Relaxed surfaces of SiNi15Au6 (P3)

Miller indices refer to the conventional cell with roughly a = 4.9 Å, c = 13.2 Å. A slab's termination, or an adsorbate's site, needn't be the most stable one. Unless it was free, the lattice is the bulk crystal's, which may come from another functional.

A (0001) slab (12 Au, 30 Ni and 2 Si atoms, net moment 19.8 μB), relaxed in r2SCAN with the first 22 atoms held:
44
Lattice="4.9217 0 0 0 8.5247 0 0 0 24.924" pbc="T T F"
Au 1.229 3.58 5.73
Au 3.69 7.843 5.73
Au 1.225 0.734 5.926
Au 3.697 2.162 5.921
Au 3.686 4.996 5.926
Au 1.236 6.424 5.921
Ni 0.002 1.423 8.228
Ni 2.472 1.427 8.177
Ni 3.697 3.564 8.23
Ni 0.011 5.69 8.177
Ni 2.463 5.686 8.228
Ni 1.236 7.826 8.23
Ni 1.246 3.556 8.272
Ni 3.707 7.818 8.272
Si 0 0 10.206
Ni 2.477 0.007 10.203
Ni 1.228 2.114 10.203
Ni 3.678 2.142 10.203
Ni 0.016 4.269 10.203
Si 2.461 4.262 10.206
Ni 1.217 6.404 10.203
Ni 3.689 6.376 10.203
Ni 1.228 0.7 12.188
Ni 3.696 0.707 12.189
Ni 2.457 2.846 12.199
Ni 4.921 2.845 12.233
Ni 1.235 4.969 12.189
Ni 3.689 4.962 12.188
Ni 2.46 7.107 12.233
Ni 4.918 7.108 12.199
Ni 0 1.42 14.162
Ni 2.461 1.417 14.21
Ni 1.233 3.549 14.201
Ni 3.689 3.547 14.201
Ni 0 5.68 14.21
Ni 2.461 5.682 14.162
Ni 1.228 7.809 14.201
Ni 3.694 7.811 14.201
Au 2.463 2.829 16.496
Au 0.002 4.249 16.492
Au 0.002 7.091 16.496
Au 2.463 8.512 16.492
Au 0.002 1.405 16.704
Au 2.463 5.668 16.704

A (0001) slab with O added as an adsorbate (24 Au, 60 Ni, 1 O and 4 Si atoms, net moment 39.6 μB), relaxed in r2SCAN with the first 44 atoms held:
89
Lattice="4.9217 8.5247 0 -4.9217 8.5247 0 0 0 24.924" pbc="T T F"
Au 0.001 1.401 5.72
Au -2.459 5.664 5.72
Au 2.462 5.664 5.72
Au 0.001 9.926 5.72
Au 0.001 4.245 5.933
Au 0.001 7.087 5.929
Au -2.46 8.508 5.933
Au 2.462 8.508 5.933
Au -2.459 11.349 5.929
Au 2.462 11.349 5.929
Au 0.001 12.77 5.933
Au 0.001 15.612 5.929
Ni -1.233 3.546 8.225
Ni 1.233 3.551 8.225
Ni 0 5.681 8.211
Ni -3.694 7.808 8.225
Ni -1.228 7.814 8.225
Ni 1.228 7.808 8.225
Ni 3.694 7.814 8.225
Ni -2.46 9.944 8.211
Ni 2.461 9.944 8.211
Ni -1.233 12.07 8.225
Ni 1.233 12.076 8.225
Ni 0 14.206 8.211
Ni 0.003 1.422 8.26
Ni -2.458 5.684 8.26
Ni 2.464 5.684 8.26
Ni 0.003 9.946 8.26
Ni 0 2.842 10.194
Ni -1.225 4.961 10.23
Ni 1.238 4.983 10.23
Ni -2.461 7.104 10.194
Ni -0.013 7.105 10.23
Ni 2.461 7.104 10.194
Ni -3.686 9.223 10.23
Ni -1.223 9.246 10.23
Ni 1.236 9.223 10.23
Ni 3.699 9.246 10.23
Ni -2.474 11.368 10.23
Ni 0 11.366 10.194
Ni 2.448 11.368 10.23
Ni -1.225 13.486 10.23
Ni 1.238 13.508 10.23
Ni -0.013 15.63 10.23
Ni -1.231 2.136 12.221
Ni 1.223 2.12 12.211
Si -2.452 4.266 12.226
Ni 0.003 4.269 12.214
Ni -1.234 6.382 12.208
Ni 1.23 6.396 12.225
Ni 3.69 6.395 12.229
Ni -2.459 8.524 12.211
Si 0.009 8.529 12.225
Ni 2.47 8.521 12.228
Si 4.92 8.523 12.247
Ni 1.231 10.648 12.206
Ni -1.232 10.664 12.223
Si -2.447 12.788 12.233
Ni 0 12.788 12.21
Ni 1.225 14.921 12.222
Ni 1.246 3.554 14.14
Ni -1.215 7.818 14.137
Ni 1.248 12.081 14.138
Ni 0.002 1.413 14.199
Ni -1.221 3.565 14.179
Ni -2.461 5.688 14.184
Ni 2.465 5.676 14.201
Ni -3.69 7.819 14.192
Ni 1.24 7.808 14.197
Ni 3.699 7.811 14.227
Ni 0.015 9.938 14.18
Ni 2.473 9.95 14.234
Ni -2.447 9.953 14.222
Ni -1.207 12.082 14.211
Ni 0.003 14.208 14.235
Ni 0.008 5.697 14.255
Au -1.22 2.192 16.482
Au -1.29 4.97 16.485
Au 1.119 6.356 16.499
Au 1.231 9.23 16.451
Au -3.657 9.272 16.479
Au -1.207 10.615 16.489
Au -1.224 13.389 16.486
Au 1.221 14.929 16.461
Au 1.215 3.532 16.667
Au -1.264 7.819 16.673
Au 1.237 12.059 16.675
Au 3.803 8.022 16.858
O 2.864 6.415 17.769

A (0001) slab with O added as an adsorbate (24 Au, 60 Ni, 1 O and 4 Si atoms, net moment 39.8 μB), relaxed in r2SCAN with the first 44 atoms held:
89
Lattice="4.9217 8.5247 0 -4.9217 8.5247 0 0 0 24.924" pbc="T T F"
Au 1.229 3.58 5.73
Au -1.232 7.843 5.73
Au 3.69 7.843 5.73
Au 1.229 12.105 5.73
Au -1.225 2.162 5.921
Au -1.236 4.996 5.926
Au -3.685 6.424 5.921
Au 1.236 6.424 5.921
Au -3.696 9.258 5.926
Au 1.225 9.258 5.926
Au -1.225 10.686 5.921
Au -1.236 13.521 5.926
Ni 0.002 1.423 8.228
Ni -1.225 3.564 8.23
Ni -2.458 5.686 8.228
Ni 0.011 5.69 8.177
Ni 2.463 5.686 8.228
Ni -3.686 7.826 8.23
Ni 1.236 7.826 8.23
Ni 0.002 9.948 8.228
Ni -2.45 9.952 8.177
Ni 2.472 9.952 8.177
Ni -1.225 12.089 8.23
Ni 0.011 14.214 8.177
Ni 1.246 3.556 8.272
Ni -1.215 7.818 8.272
Ni 3.707 7.818 8.272
Ni 1.246 12.081 8.272
Si 0 0 10.206
Si -2.461 4.262 10.206
Ni 0.016 4.269 10.203
Si 2.461 4.262 10.206
Ni -1.233 6.376 10.203
Ni 1.217 6.404 10.203
Ni -2.445 8.531 10.203
Si 0 8.525 10.206
Ni 2.477 8.531 10.203
Ni -3.693 10.639 10.203
Ni 1.228 10.639 10.203
Ni -1.244 10.666 10.203
Ni 3.678 10.666 10.203
Ni 0.016 12.794 10.203
Ni -1.233 14.901 10.203
Ni 1.217 14.929 10.203
Ni -0.008 2.847 12.231
Ni -1.238 4.967 12.2
Ni 1.233 4.971 12.191
Ni -2.465 7.097 12.25
Ni -0.009 7.109 12.194
Ni 2.456 7.11 12.228
Ni -3.689 9.228 12.188
Ni -1.232 9.233 12.186
Ni 1.227 9.224 12.183
Ni 3.694 9.228 12.193
Ni -2.465 11.369 12.201
Ni 0.001 11.37 12.227
Ni 2.456 11.371 12.196
Ni -1.234 13.489 12.182
Ni 1.235 13.501 12.204
Ni -0.006 15.637 12.199
Ni 0.001 1.419 14.156
Ni -1.236 3.549 14.203
Ni 1.231 3.546 14.185
Ni -2.463 5.686 14.242
Ni -0.003 5.685 14.204
Ni 2.461 5.682 14.154
Ni -3.699 7.814 14.202
Ni -1.241 7.818 14.195
Ni 1.22 7.806 14.187
Ni 3.689 7.803 14.221
Ni -2.45 9.943 14.224
Ni 0.001 9.944 14.156
Ni 2.46 9.94 14.192
Ni -1.229 12.077 14.186
Ni 1.229 12.077 14.196
Ni 0.002 14.222 14.205
Au -0.009 12.815 16.449
Au 0.019 4.252 16.475
Au -0.032 7.121 16.452
Au 2.392 8.549 16.483
Au -2.471 8.656 16.475
Au 2.451 11.338 16.479
Au -2.459 11.439 16.486
Au -0.116 15.693 16.494
Au -0.035 1.469 16.683
Au 2.418 5.706 16.689
Au -0.008 9.988 16.688
Au -2.37 5.503 16.891
O -3.286 7.135 17.791

A (0001) slab with O2H added as an adsorbate (24 Au, 1 H, 60 Ni, 2 O and 4 Si atoms, net moment 40 μB), relaxed in r2SCAN with the first 44 atoms held:
91
Lattice="4.9217 8.5247 0 -4.9217 8.5247 0 0 0 24.924" pbc="T T F"
Au 0.001 1.401 5.72
Au -2.459 5.664 5.72
Au 2.462 5.664 5.72
Au 0.001 9.926 5.72
Au 0.001 4.245 5.933
Au 0.001 7.087 5.929
Au -2.46 8.508 5.933
Au 2.462 8.508 5.933
Au -2.459 11.349 5.929
Au 2.462 11.349 5.929
Au 0.001 12.77 5.933
Au 0.001 15.612 5.929
Ni -1.233 3.546 8.225
Ni 1.233 3.551 8.225
Ni 0 5.681 8.211
Ni -3.694 7.808 8.225
Ni -1.228 7.814 8.225
Ni 1.228 7.808 8.225
Ni 3.694 7.814 8.225
Ni -2.46 9.944 8.211
Ni 2.461 9.944 8.211
Ni -1.233 12.07 8.225
Ni 1.233 12.076 8.225
Ni 0 14.206 8.211
Ni 0.003 1.422 8.26
Ni -2.458 5.684 8.26
Ni 2.464 5.684 8.26
Ni 0.003 9.946 8.26
Ni 0 2.842 10.194
Ni -1.225 4.961 10.23
Ni 1.238 4.983 10.23
Ni -2.461 7.104 10.194
Ni -0.013 7.105 10.23
Ni 2.461 7.104 10.194
Ni -3.686 9.223 10.23
Ni -1.223 9.246 10.23
Ni 1.236 9.223 10.23
Ni 3.699 9.246 10.23
Ni -2.474 11.368 10.23
Ni 0 11.366 10.194
Ni 2.448 11.368 10.23
Ni -1.225 13.486 10.23
Ni 1.238 13.508 10.23
Ni -0.013 15.63 10.23
Ni -1.232 2.136 12.229
Ni 1.227 2.126 12.213
Si -2.447 4.263 12.225
Ni 0.005 4.261 12.218
Ni -3.69 6.392 12.226
Ni -1.23 6.386 12.21
Ni 1.225 6.397 12.228
Ni 3.687 6.387 12.215
Si -4.913 8.531 12.227
Ni -2.458 8.526 12.212
Si 0.01 8.528 12.231
Ni 2.462 8.53 12.22
Ni 1.233 10.641 12.218
Ni -1.232 10.657 12.225
Si -2.453 12.791 12.227
Ni 0.001 12.783 12.215
Ni -1.215 7.821 14.146
Ni 3.707 7.821 14.148
Ni 1.253 12.08 14.138
Ni 0.008 1.43 14.198
Ni -1.216 3.56 14.205
Ni 1.263 3.565 14.159
Ni -2.455 5.683 14.193
Ni 0.005 5.683 14.243
Ni 2.465 5.69 14.197
Ni -3.689 7.815 14.183
Ni 1.236 7.823 14.194
Ni -2.455 9.95 14.236
Ni 0.008 9.948 14.193
Ni -1.219 12.08 14.198
Ni 0.006 14.207 14.237
Ni 2.488 9.959 14.276
Au -1.325 5.024 16.458
Au 1.192 6.402 16.493
Au -3.721 9.195 16.453
Au 1.168 9.22 16.504
Au -1.258 10.648 16.5
Au 3.619 10.63 16.504
Au -1.289 13.491 16.492
Au 1.155 14.923 16.516
Au 1.212 3.541 16.659
Au -1.277 7.825 16.692
Au 3.633 7.798 16.687
Au 1.155 12.078 16.665
O -0.193 2.909 18.413
O -0.818 4.15 18.853
H -1.598 3.811 19.316

A (0001) slab with O2H added as an adsorbate (24 Au, 1 H, 60 Ni, 2 O and 4 Si atoms, net moment 40.1 μB), relaxed in r2SCAN with the first 44 atoms held:
91
Lattice="4.9217 8.5247 0 -4.9217 8.5247 0 0 0 24.924" pbc="T T F"
Au 1.229 3.58 5.73
Au -1.232 7.843 5.73
Au 3.69 7.843 5.73
Au 1.229 12.105 5.73
Au -1.225 2.162 5.921
Au -1.236 4.996 5.926
Au -3.685 6.424 5.921
Au 1.236 6.424 5.921
Au -3.696 9.258 5.926
Au 1.225 9.258 5.926
Au -1.225 10.686 5.921
Au -1.236 13.521 5.926
Ni 0.002 1.423 8.228
Ni -1.225 3.564 8.23
Ni -2.458 5.686 8.228
Ni 0.011 5.69 8.177
Ni 2.463 5.686 8.228
Ni -3.686 7.826 8.23
Ni 1.236 7.826 8.23
Ni 0.002 9.948 8.228
Ni -2.45 9.952 8.177
Ni 2.472 9.952 8.177
Ni -1.225 12.089 8.23
Ni 0.011 14.214 8.177
Ni 1.246 3.556 8.272
Ni -1.215 7.818 8.272
Ni 3.707 7.818 8.272
Ni 1.246 12.081 8.272
Si 0 0 10.206
Si -2.461 4.262 10.206
Ni 0.016 4.269 10.203
Si 2.461 4.262 10.206
Ni -1.233 6.376 10.203
Ni 1.217 6.404 10.203
Ni -2.445 8.531 10.203
Si 0 8.525 10.206
Ni 2.477 8.531 10.203
Ni -3.693 10.639 10.203
Ni 1.228 10.639 10.203
Ni -1.244 10.666 10.203
Ni 3.678 10.666 10.203
Ni 0.016 12.794 10.203
Ni -1.233 14.901 10.203
Ni 1.217 14.929 10.203
Ni 0 2.846 12.232
Ni -1.233 4.963 12.191
Ni 1.234 4.972 12.191
Ni -2.464 7.106 12.231
Ni 0 7.11 12.198
Ni 2.46 7.1 12.234
Ni -3.694 9.227 12.189
Ni -1.228 9.234 12.19
Ni 1.23 9.223 12.19
Ni 3.692 9.23 12.192
Ni -2.466 11.373 12.196
Ni -0.003 11.372 12.232
Ni 2.456 11.364 12.213
Ni -1.235 13.491 12.191
Ni 1.232 13.494 12.193
Ni -0.01 15.635 12.198
Ni -0.002 1.419 14.159
Ni -1.233 3.547 14.201
Ni 1.229 3.553 14.2
Ni -2.462 5.684 14.166
Ni 0.001 5.685 14.205
Ni 2.456 5.669 14.186
Ni -3.693 7.812 14.192
Ni -1.234 7.817 14.188
Ni 1.234 7.807 14.207
Ni 3.685 7.809 14.209
Ni -2.463 9.95 14.207
Ni -0.002 9.943 14.157
Ni 2.459 9.937 14.226
Ni -1.232 12.076 14.198
Ni 1.231 12.073 14.2
Ni -0.006 14.21 14.204
Au -0.003 4.284 16.481
Au -0.03 7.135 16.46
Au -2.459 8.552 16.506
Au 2.46 8.588 16.491
Au -2.459 11.379 16.481
Au 2.466 11.413 16.512
Au 0.014 12.801 16.475
Au 0.034 15.659 16.462
Au 0.008 1.453 16.69
Au -2.457 5.707 16.713
Au 2.466 5.709 16.673
Au -0.005 9.977 16.697
O 2.654 6.171 18.757
O 2.529 7.598 18.908
H 1.628 7.68 19.256

A (0001) slab with O2H added as an adsorbate (24 Au, 1 H, 60 Ni, 2 O and 4 Si atoms, net moment 40 μB), relaxed in r2SCAN with the first 44 atoms held:
91
Lattice="4.9217 8.5247 0 -4.9217 8.5247 0 0 0 24.924" pbc="T T F"
Au 0.001 1.401 5.72
Au -2.459 5.664 5.72
Au 2.462 5.664 5.72
Au 0.001 9.926 5.72
Au 0.001 4.245 5.933
Au 0.001 7.087 5.929
Au -2.46 8.508 5.933
Au 2.462 8.508 5.933
Au -2.459 11.349 5.929
Au 2.462 11.349 5.929
Au 0.001 12.77 5.933
Au 0.001 15.612 5.929
Ni -1.233 3.546 8.225
Ni 1.233 3.551 8.225
Ni 0 5.681 8.211
Ni -3.694 7.808 8.225
Ni -1.228 7.814 8.225
Ni 1.228 7.808 8.225
Ni 3.694 7.814 8.225
Ni -2.46 9.944 8.211
Ni 2.461 9.944 8.211
Ni -1.233 12.07 8.225
Ni 1.233 12.076 8.225
Ni 0 14.206 8.211
Ni 0.003 1.422 8.26
Ni -2.458 5.684 8.26
Ni 2.464 5.684 8.26
Ni 0.003 9.946 8.26
Ni 0 2.842 10.194
Ni -1.225 4.961 10.23
Ni 1.238 4.983 10.23
Ni -2.461 7.104 10.194
Ni -0.013 7.105 10.23
Ni 2.461 7.104 10.194
Ni -3.686 9.223 10.23
Ni -1.223 9.246 10.23
Ni 1.236 9.223 10.23
Ni 3.699 9.246 10.23
Ni -2.474 11.368 10.23
Ni 0 11.366 10.194
Ni 2.448 11.368 10.23
Ni -1.225 13.486 10.23
Ni 1.238 13.508 10.23
Ni -0.013 15.63 10.23
Ni -1.227 2.136 12.219
Si -2.451 4.263 12.232
Ni 0.008 4.263 12.215
Ni -1.232 6.382 12.213
Ni 1.232 6.392 12.224
Si -4.912 8.529 12.231
Ni -2.461 8.528 12.215
Si 0.007 8.527 12.23
Ni 2.465 8.525 12.211
Ni 1.229 10.647 12.211
Ni -3.69 10.653 12.214
Ni -1.233 10.663 12.225
Si -2.458 12.785 12.24
Ni -0.002 12.787 12.216
Ni -1.234 14.906 12.214
Ni 1.223 14.917 12.236
Ni -1.217 7.818 14.148
Ni 3.702 7.817 14.145
Ni 1.242 12.078 14.145
Ni 0.01 1.419 14.195
Ni 1.225 3.548 14.184
Ni -1.225 3.558 14.195
Ni -2.45 5.681 14.197
Ni 0.016 5.687 14.236
Ni 2.471 5.674 14.204
Ni -3.685 7.82 14.196
Ni 1.239 7.824 14.184
Ni 0.011 9.946 14.188
Ni -2.449 9.956 14.237
Ni 2.476 9.952 14.234
Ni -1.23 12.087 14.207
Ni 0.009 14.211 14.257
Au -1.188 2.149 16.481
Au -1.191 4.991 16.485
Au -3.624 6.423 16.512
Au 1.271 6.448 16.465
Au -3.654 9.241 16.48
Au 1.274 9.256 16.507
Au -1.16 10.656 16.47
Au -1.158 13.537 16.504
Au 1.291 3.577 16.672
Au -1.188 7.832 16.691
Au 3.737 7.845 16.684
Au 1.284 12.095 16.676
O 1.74 3.68 18.767
O -1.994 13.01 18.914
H 2.561 5.318 19.25
